Relaxed point defects in TaTi2Al9 (I4/mmm)

Each is one defect in a periodic cell, named by the atoms that it adds and removes. Nearby atoms may have rearranged, and its site needn't be the most stable one. Unless it was free, the lattice is the bulk crystal's, which may come from another functional.

One interstitial H atom (Al18HTa2Ti4), relaxed in r2SCAN with the lattice free:
25
Lattice="3.8396 3.8396 0 3.8399 -3.8399 0 -5.7598 5.7598 -12.8285" pbc="T T T"
Al -1.938 3.861 -10.712
Al -3.813 5.736 -10.712
Al 0.027 5.827 -10.712
Al -1.847 7.701 -10.712
H 0.027 3.861 -10.374
Ti -3.813 3.861 -8.592
Ti 0.027 3.861 -8.584
Al -1.893 1.942 -8.528
Al 1.947 1.941 -8.528
Al 0.027 1.937 -6.434
Al -1.897 3.861 -6.434
Al 1.952 3.861 -6.434
Al 0.027 5.786 -6.434
Al 0.027 0.022 -4.329
Ti -1.893 1.942 -4.287
Ti 1.947 1.941 -4.285
Al 0.027 3.861 -4.337
Al 1.947 0.021 -2.176
Al 0.027 1.941 -2.176
Al 3.867 1.941 -2.176
Al 1.947 3.862 -2.176
Al 1.947 -1.898 -0.095
Al 1.947 1.941 -0.105
Ta 0.027 0.022 -0.001
Ta 3.867 0.021 -0.002
